Relaxed structures: F-43m InP(100) on Pnma NdScO3(101)

4 cells of InP(100) on 1 of NdScO3(101), with [01-1] along [010]; the film is strained by −3.4% and −3.9% in the plane and +4.2% along its normal. The learned potential PET-MAD placed the film on the substrate, for up to three pairs of terminations. DFT then relaxed up to 6 Å on each side of the interface, with the rest of the substrate held and the rest of the film rigid, and the same atoms of each slab alone.

The interface (32 In, 20 Nd, 60 O, 32 P and 20 Sc atoms), relaxed in r2SCAN+rVV10:
164
Lattice="8.0038 0 0 0 8.0393 0 0 0 57.6" pbc="T T F"
O 2.001 2.743 6.921
Nd 2 4.778 7.764
Nd 2.001 0.82 7.956
O 0.358 6.884 8.07
O 3.641 6.89 8.07
O 4.557 3.765 8.223
O 7.451 3.767 8.223
Nd 6.003 1.866 8.389
Nd 6.003 5.589 8.377
O 6.004 7.78 9.561
O 0.377 1.428 9.666
O 3.632 1.429 9.663
O 2.002 4.022 9.922
Sc 4.01 7.438 10.065
Sc 7.997 7.436 10.063
Sc 0.011 3.464 10.193
Sc 3.993 3.466 10.194
O 6.003 2.838 10.465
O 4.476 5.459 10.56
O 7.541 5.458 10.566
O 2.002 7.269 10.647
Nd 2.002 1.309 11.928
Nd 2.001 5.334 12.035
O 0.427 3.095 12.21
O 3.574 3.099 12.21
O 4.396 7.883 12.186
O 7.612 7.884 12.186
Nd 6.006 5.758 12.346
Nd 6.005 1.596 12.454
O 6.003 3.797 13.633
O 0.458 5.544 13.816
O 3.544 5.544 13.816
O 2.001 0.112 13.955
Sc 0 3.544 14.231
Sc 4.002 3.544 14.231
Sc 0 7.564 14.231
Sc 4.002 7.564 14.231
O 6.003 6.976 14.507
O 4.459 1.544 14.647
O 7.546 1.544 14.647
O 2.001 3.291 14.829
Nd 2.001 5.455 15.952
Nd 2.001 1.319 16.073
O 4.459 4.039 16.233
O 7.546 4.039 16.233
O 0.458 7.228 16.246
O 3.544 7.228 16.246
Nd 6.003 1.908 16.406
Nd 6.003 5.811 16.527
O 6.003 7.975 17.65
O 0.458 1.683 17.833
O 3.544 1.683 17.833
O 2.001 4.29 17.972
Sc 0 3.703 18.248
Sc 4.002 3.703 18.248
Sc 0 7.722 18.248
Sc 4.002 7.722 18.248
O 6.003 3.115 18.524
O 4.459 5.723 18.663
O 7.546 5.723 18.663
O 2.001 7.47 18.846
Nd 2.001 1.594 19.968
Nd 2.001 5.497 20.09
O 4.459 0.178 20.25
O 7.546 0.178 20.25
O 0.458 3.366 20.262
O 3.544 3.366 20.262
Nd 6.003 6.086 20.422
Nd 6.003 1.95 20.544
O 6.031 4.152 21.721
O 3.612 5.841 21.844
O 0.37 5.853 21.79
O 1.959 0.426 21.976
Sc 3.945 7.848 22.203
Sc 0.019 3.871 22.286
Sc 4.021 3.85 22.256
Sc 0.003 7.85 22.258
O 4.416 1.829 22.541
O 7.547 1.865 22.624
O 5.968 7.392 22.558
O 2.02 3.705 22.901
Nd 2.105 1.695 24.028
O 4.637 4.009 24.232
O 3.459 7.655 24.189
Nd 2.041 5.737 24.318
O 0.266 7.326 24.318
Nd 5.915 1.913 24.381
Nd 5.963 6.009 24.406
O 7.669 4.39 24.481
O 0.291 1.783 25.503
O 3.75 1.81 25.647
O 4.233 5.857 25.93
O 6.019 0.004 26.014
O 2 4.154 26.143
Sc 4.101 3.833 26.242
Sc 3.827 7.832 26.226
Sc 0.106 8.019 26.241
Sc 0.026 3.581 26.285
O 1.882 7.103 26.529
O 6.034 3.076 26.565
In 5.896 1.438 27.998
In 2.014 5.491 27.985
P 7.609 5.264 28.603
P 0.251 1.219 28.745
P 3.599 1.026 28.79
P 4.274 5.016 28.856
In 7.864 3.274 30.266
In 7.959 7.227 30.289
In 3.811 3.076 30.384
In 4.021 7.098 30.351
P 1.96 7.098 31.844
P 1.811 3.105 31.876
P 5.885 3.082 31.851
P 6.002 7.121 31.879
In 1.92 1.081 33.391
In 5.922 1.081 33.391
In 1.92 5.101 33.391
In 5.922 5.101 33.391
P 3.921 1.081 34.928
P 7.923 1.081 34.928
P 3.921 5.101 34.928
P 7.923 5.101 34.928
In 3.921 3.091 36.456
In 7.923 3.091 36.456
In 3.921 7.111 36.456
In 7.923 7.111 36.456
P 1.92 3.091 37.993
P 5.922 3.091 37.993
P 1.92 7.111 37.993
P 5.922 7.111 37.993
In 1.92 1.081 39.521
In 5.922 1.081 39.521
In 1.92 5.101 39.521
In 5.922 5.101 39.521
P 3.921 1.081 41.058
P 7.923 1.081 41.058
P 3.921 5.101 41.058
P 7.923 5.101 41.058
In 3.921 3.091 42.586
In 7.923 3.091 42.586
In 3.921 7.111 42.586
In 7.923 7.111 42.586
P 1.92 3.091 44.123
P 5.922 3.091 44.123
P 1.92 7.111 44.123
P 5.922 7.111 44.123
In 1.92 1.081 45.651
In 5.922 1.081 45.651
In 1.92 5.101 45.651
In 5.922 5.101 45.651
P 3.913 1.078 47.179
P 7.934 1.079 47.177
P 3.932 5.098 47.177
P 7.915 5.098 47.179
In 3.919 3.088 48.722
In 7.919 3.089 48.72
In 3.917 7.108 48.72
In 7.921 7.108 48.722
P 5.92 2.726 50.337
P 1.917 3.461 50.336
P 1.919 6.745 50.337
P 5.919 7.48 50.336
In 1.913 1.083 50.61
In 5.915 5.103 50.61

The strained slab of F-43m InP(100) alone (32 In and 32 P atoms), relaxed in r2SCAN+rVV10:
64
Lattice="8.0038 0 0 0 8.0393 0 0 0 35.84" pbc="T T F"
In 5.925 1.075 6.8
In 1.923 5.095 6.799
P 0.307 1.077 7.103
P 3.539 1.077 7.102
P 4.308 5.096 7.103
P 7.541 5.096 7.101
In 3.923 3.086 8.714
In 7.924 3.088 8.715
In 3.922 7.107 8.715
In 7.925 7.105 8.714
P 1.921 3.095 10.264
P 5.923 3.078 10.264
P 1.921 7.098 10.264
P 5.923 7.114 10.264
In 1.919 1.077 11.791
In 5.921 1.077 11.791
In 1.919 5.096 11.791
In 5.921 5.096 11.791
P 3.92 1.077 13.327
P 7.922 1.077 13.327
P 3.92 5.096 13.327
P 7.922 5.096 13.327
In 3.92 3.086 14.856
In 7.922 3.086 14.856
In 3.92 7.106 14.856
In 7.922 7.106 14.856
P 1.919 3.086 16.392
P 5.921 3.086 16.392
P 1.919 7.106 16.392
P 5.921 7.106 16.392
In 1.919 1.077 17.921
In 5.921 1.077 17.921
In 1.919 5.096 17.921
In 5.921 5.096 17.921
P 3.92 1.077 19.457
P 7.922 1.077 19.457
P 3.92 5.096 19.457
P 7.922 5.096 19.457
In 3.92 3.086 20.986
In 7.922 3.086 20.986
In 3.92 7.106 20.986
In 7.922 7.106 20.986
P 1.919 3.086 22.523
P 5.921 3.086 22.523
P 1.919 7.106 22.523
P 5.921 7.106 22.523
In 1.919 1.077 24.051
In 5.921 1.077 24.051
In 1.919 5.096 24.051
In 5.921 5.096 24.051
P 3.913 1.073 25.579
P 7.933 1.074 25.577
P 3.931 5.093 25.577
P 7.915 5.093 25.579
In 3.919 3.084 27.122
In 7.918 3.084 27.119
In 3.916 7.104 27.119
In 7.921 7.103 27.122
P 5.92 2.721 28.737
P 1.916 3.456 28.735
P 1.918 6.741 28.737
P 5.918 7.476 28.735
In 1.912 1.079 29.01
In 5.914 5.098 29.01

The interface (32 In, 20 Nd, 60 O, 32 P and 20 Sc atoms), relaxed in r2SCAN+rVV10:
164
Lattice="8.0038 0 0 0 8.0393 0 0 0 57.6" pbc="T T F"
O 4.148 5.357 7.155
O 7.839 5.355 7.154
O 1.999 7.581 7.207
Sc 4.019 7.372 7.308
Sc 7.984 7.371 7.309
Sc 0.087 3.422 7.408
Sc 3.914 3.421 7.407
O 4.236 1.444 7.542
O 7.769 1.445 7.543
O 2.002 3.339 7.807
O 6.001 7.408 7.864
Nd 2 1.162 9.106
Nd 2.007 5.432 9.152
Nd 6.003 1.415 9.29
O 4.529 3.627 9.262
O 7.473 3.625 9.262
Nd 6.007 5.596 9.34
O 0.376 7.106 9.32
O 3.625 7.113 9.319
O 6.002 7.638 10.811
O 0.458 1.384 10.933
O 3.542 1.385 10.933
O 1.999 3.93 10.97
Sc 4.042 3.382 11.299
Sc 7.962 3.381 11.298
Sc 4.024 7.441 11.341
Sc 7.981 7.438 11.341
O 6.002 2.809 11.588
O 4.396 5.413 11.681
O 7.61 5.412 11.681
O 2.001 7.152 11.916
Nd 2.001 1.277 13.038
Nd 2.001 5.18 13.159
O 0.458 3.05 13.332
O 3.544 3.05 13.332
O 4.459 7.9 13.32
O 7.546 7.9 13.32
Nd 6.003 5.769 13.492
Nd 6.003 1.633 13.614
O 6.003 3.797 14.736
O 0.458 5.544 14.919
O 3.544 5.544 14.919
O 2.001 0.112 15.058
Sc 0 3.544 15.334
Sc 4.002 3.544 15.334
Sc 0 7.564 15.334
Sc 4.002 7.564 15.334
O 6.003 6.976 15.61
O 4.459 1.544 15.749
O 7.546 1.544 15.749
O 2.001 3.291 15.932
Nd 2.001 5.455 17.055
Nd 2.001 1.319 17.176
O 4.459 4.039 17.336
O 7.546 4.039 17.336
O 0.458 7.228 17.349
O 3.544 7.228 17.349
Nd 6.003 1.908 17.509
Nd 6.003 5.811 17.63
O 6.003 7.975 18.753
O 0.458 1.683 18.936
O 3.544 1.683 18.936
O 2.001 4.29 19.075
Sc 0 3.703 19.351
Sc 4.002 3.703 19.351
Sc 0 7.722 19.351
Sc 4.002 7.722 19.351
O 6.003 3.115 19.627
O 4.459 5.723 19.766
O 7.546 5.723 19.766
O 2.001 7.47 19.949
Nd 2.034 1.598 21.029
Nd 2.004 5.503 21.165
O 4.401 0.246 21.339
O 7.568 0.248 21.316
O 0.468 3.351 21.404
O 3.567 3.397 21.37
Nd 5.995 5.989 21.565
Nd 5.969 1.948 21.665
O 0.325 5.815 22.8
O 3.616 5.889 22.805
O 6.05 4.018 22.936
O 1.998 0.475 23.058
Sc 0.042 7.816 23.274
Sc 0.107 3.851 23.391
Sc 3.948 3.945 23.419
Sc 3.99 7.864 23.375
O 6.012 7.363 23.514
O 4.347 1.904 23.816
O 7.699 1.864 23.991
O 2.017 3.655 24.156
Nd 1.855 1.369 25.177
O 0.5 7.355 25.209
O 4.514 4.641 25.298
O 3.374 7.529 25.334
Nd 5.887 2.58 25.432
Nd 2.122 5.617 25.541
Nd 6.28 6.373 25.585
O 7.723 4.405 25.674
O 5.656 0.575 26.286
In 4.258 7.807 27.579
In 7.974 3.749 27.776
P 2.39 3.403 28.162
P 1.903 7.487 28.305
P 5.728 3.086 28.504
P 6.445 6.885 28.543
In 6.288 1.031 29.931
In 2.199 1.414 29.94
In 2.141 5.438 29.863
In 6.029 5.057 30.164
P 0.225 1.205 31.513
P 4.227 1.182 31.474
P 0.174 5.183 31.503
P 3.999 5.206 31.563
In 0.155 3.193 33.044
In 4.157 3.193 33.044
In 0.155 7.213 33.044
In 4.157 7.213 33.044
P 2.156 3.193 34.581
P 6.158 3.193 34.581
P 2.156 7.213 34.581
P 6.158 7.213 34.581
In 2.156 1.183 36.109
In 6.158 1.183 36.109
In 2.156 5.203 36.109
In 6.158 5.203 36.109
P 0.155 1.183 37.646
P 4.157 1.183 37.646
P 0.155 5.203 37.646
P 4.157 5.203 37.646
In 0.155 3.193 39.174
In 4.157 3.193 39.174
In 0.155 7.213 39.174
In 4.157 7.213 39.174
P 2.156 3.193 40.711
P 6.158 3.193 40.711
P 2.156 7.213 40.711
P 6.158 7.213 40.711
In 2.156 1.183 42.239
In 6.158 1.183 42.239
In 2.156 5.203 42.239
In 6.158 5.203 42.239
P 0.155 1.183 43.776
P 4.157 1.183 43.776
P 0.155 5.203 43.776
P 4.157 5.203 43.776
In 0.155 3.193 45.304
In 4.157 3.193 45.304
In 0.155 7.213 45.304
In 4.157 7.213 45.304
P 2.167 3.191 46.83
P 6.151 3.19 46.832
P 2.149 7.21 46.832
P 6.169 7.21 46.83
In 2.155 1.181 48.375
In 6.154 1.181 48.373
In 2.152 5.201 48.373
In 6.157 5.2 48.375
P 4.156 0.818 49.99
P 0.153 1.553 49.989
P 0.154 4.838 49.99
P 4.155 5.573 49.989
In 4.15 3.196 50.263
In 0.148 7.215 50.263

The interface (32 In, 20 Nd, 60 O, 32 P and 20 Sc atoms), relaxed in r2SCAN+rVV10:
164
Lattice="8.0038 0 0 0 8.0393 0 0 0 60.48" pbc="T T F"
O 2.001 2.743 7.489
Nd 2 4.778 8.331
Nd 2.001 0.82 8.524
O 0.358 6.884 8.637
O 3.641 6.89 8.637
O 4.557 3.765 8.79
O 7.451 3.767 8.791
Nd 6.003 5.589 8.945
Nd 6.003 1.866 8.957
O 6.004 7.78 10.129
O 0.377 1.428 10.233
O 3.632 1.429 10.231
O 2.002 4.022 10.489
Sc 4.01 7.438 10.632
Sc 7.997 7.436 10.631
Sc 0.011 3.464 10.76
Sc 3.993 3.466 10.762
O 6.003 2.838 11.032
O 4.476 5.459 11.127
O 7.541 5.458 11.134
O 2.002 7.269 11.214
Nd 2.002 1.309 12.496
Nd 2.001 5.334 12.603
O 0.427 3.095 12.778
O 3.574 3.099 12.777
O 4.396 7.883 12.754
O 7.612 7.884 12.754
Nd 6.006 5.758 12.914
Nd 6.005 1.596 13.022
O 6.003 3.797 14.201
O 0.458 5.544 14.384
O 3.544 5.544 14.384
O 2.001 0.112 14.523
Sc 0 3.544 14.799
Sc 4.002 3.544 14.799
Sc 0 7.564 14.799
Sc 4.002 7.564 14.799
O 6.003 6.976 15.075
O 4.459 1.544 15.214
O 7.546 1.544 15.214
O 2.001 3.291 15.397
Nd 2.001 5.455 16.519
Nd 2.001 1.319 16.641
O 4.459 4.039 16.801
O 7.546 4.039 16.801
O 0.458 7.228 16.814
O 3.544 7.228 16.814
Nd 6.003 1.908 16.974
Nd 6.003 5.811 17.095
O 6.003 7.975 18.217
O 0.458 1.683 18.4
O 3.544 1.683 18.4
O 2.001 4.29 18.539
Sc 0 3.703 18.815
Sc 4.002 3.703 18.815
Sc 0 7.722 18.815
Sc 4.002 7.722 18.815
O 6.003 3.115 19.092
O 4.459 5.723 19.231
O 7.546 5.723 19.231
O 2.001 7.47 19.414
Nd 2.001 1.594 20.536
Nd 2.001 5.497 20.657
O 4.459 0.178 20.817
O 7.546 0.178 20.817
O 0.458 3.366 20.83
O 3.544 3.366 20.83
Nd 6.003 6.086 20.99
Nd 6.003 1.95 21.111
O 6.006 4.129 22.266
O 0.462 5.858 22.43
O 3.542 5.859 22.421
O 2.001 0.436 22.575
Sc 0.009 3.839 22.808
Sc 3.995 3.841 22.807
Sc 0.006 7.885 22.835
Sc 3.996 7.885 22.834
O 6.004 7.307 23.109
O 4.473 1.851 23.171
O 7.537 1.85 23.178
O 2.001 3.578 23.366
Nd 2.003 5.717 24.521
Nd 1.999 1.675 24.731
O 4.378 4.34 24.807
O 7.633 4.324 24.825
O 0.518 7.545 24.885
O 3.489 7.541 24.878
Nd 5.999 2.166 24.961
Nd 6.007 6.003 25.103
O 6.012 0.178 26.129
O 0.246 1.944 26.301
O 3.767 1.945 26.258
O 1.993 4.398 26.469
Sc 0.082 3.992 26.793
Sc 3.904 3.996 26.782
Sc 4.11 7.998 26.75
Sc 7.91 7.999 26.763
O 6.009 3.528 26.892
O 4.576 5.996 27.119
O 7.461 5.982 27.134
P 2.02 7.808 28.356
P 5.825 3.434 28.573
In 6.041 6.065 28.903
In 6.13 1.024 29.584
In 2.145 1.433 30.149
In 2.078 6.028 30.121
P 7.843 5.639 31.103
P 4.319 5.654 31.113
P 4.296 1.639 31.325
P 7.976 1.656 31.301
In 0.103 7.596 32.745
In 0.083 3.721 32.752
In 4.129 3.719 32.754
In 4.113 7.594 32.764
P 2.108 3.64 34.294
P 6.11 3.64 34.294
P 2.108 7.66 34.294
P 6.11 7.66 34.294
In 2.108 1.63 35.823
In 6.11 1.63 35.823
In 2.108 5.65 35.823
In 6.11 5.65 35.823
P 0.107 1.63 37.359
P 4.109 1.63 37.359
P 0.107 5.65 37.359
P 4.109 5.65 37.359
In 0.107 3.64 38.888
In 4.109 3.64 38.888
In 0.107 7.66 38.888
In 4.109 7.66 38.888
P 2.108 3.64 40.424
P 6.11 3.64 40.424
P 2.108 7.66 40.424
P 6.11 7.66 40.424
In 2.108 1.63 41.953
In 6.11 1.63 41.953
In 2.108 5.65 41.953
In 6.11 5.65 41.953
P 0.107 1.63 43.489
P 4.109 1.63 43.489
P 0.107 5.65 43.489
P 4.109 5.65 43.489
In 0.107 3.64 45.018
In 4.109 3.64 45.018
In 0.107 7.66 45.018
In 4.109 7.66 45.018
P 2.108 3.64 46.554
P 6.11 3.64 46.554
P 2.108 7.66 46.554
P 6.11 7.66 46.554
In 2.108 1.613 48.084
In 6.106 1.648 48.082
In 6.11 5.632 48.084
In 2.104 5.667 48.082
P 0.105 1.635 49.636
P 4.109 1.632 49.641
P 0.107 5.651 49.641
P 4.106 5.655 49.636
In 0.521 3.642 51.129
In 3.69 3.646 51.12
In 4.523 7.661 51.129
In 7.692 7.666 51.12
P 2.112 3.605 52.97
P 6.114 7.625 52.97

The strained slab of F-43m InP(100) alone (32 In and 32 P atoms), relaxed in r2SCAN+rVV10:
64
Lattice="8.0038 0 0 0 8.0393 0 0 0 38.4" pbc="T T F"
P 1.334 7.446 6.857
In 5.903 1.779 7.818
P 5.005 4.984 7.811
In 7.018 6.61 7.759
In 2.416 5.876 8.545
In 1.757 1.091 8.69
P 4.016 1.564 9.705
P 0.201 5.517 9.842
P 7.679 1.589 9.923
P 4.521 5.537 9.925
In 4.092 3.482 11.38
In 0.089 3.553 11.416
In 0.097 7.548 11.381
In 4.139 7.683 11.363
P 2.105 3.55 12.932
P 6.107 3.55 12.932
P 2.105 7.57 12.932
P 6.107 7.57 12.932
In 2.105 1.54 14.46
In 6.107 1.54 14.46
In 2.105 5.56 14.46
In 6.107 5.56 14.46
P 0.104 1.54 15.997
P 4.106 1.54 15.997
P 0.104 5.56 15.997
P 4.106 5.56 15.997
In 0.104 3.55 17.525
In 4.106 3.55 17.525
In 0.104 7.57 17.525
In 4.106 7.57 17.525
P 2.105 3.55 19.062
P 6.107 3.55 19.062
P 2.105 7.57 19.062
P 6.107 7.57 19.062
In 2.105 1.54 20.59
In 6.107 1.54 20.59
In 2.105 5.56 20.59
In 6.107 5.56 20.59
P 0.104 1.54 22.127
P 4.106 1.54 22.127
P 0.104 5.56 22.127
P 4.106 5.56 22.127
In 0.104 3.55 23.655
In 4.106 3.55 23.655
In 0.104 7.57 23.655
In 4.106 7.57 23.655
P 2.105 3.55 25.192
P 6.107 3.55 25.192
P 2.105 7.57 25.192
P 6.107 7.57 25.192
In 2.105 1.523 26.721
In 6.103 1.558 26.719
In 6.107 5.542 26.721
In 2.101 5.577 26.719
P 0.102 1.545 28.274
P 4.106 1.542 28.278
P 0.104 5.561 28.278
P 4.103 5.565 28.274
In 0.518 3.551 29.767
In 3.687 3.556 29.757
In 4.52 7.571 29.767
In 7.689 7.576 29.757
P 2.109 3.515 31.607
P 6.111 7.535 31.607
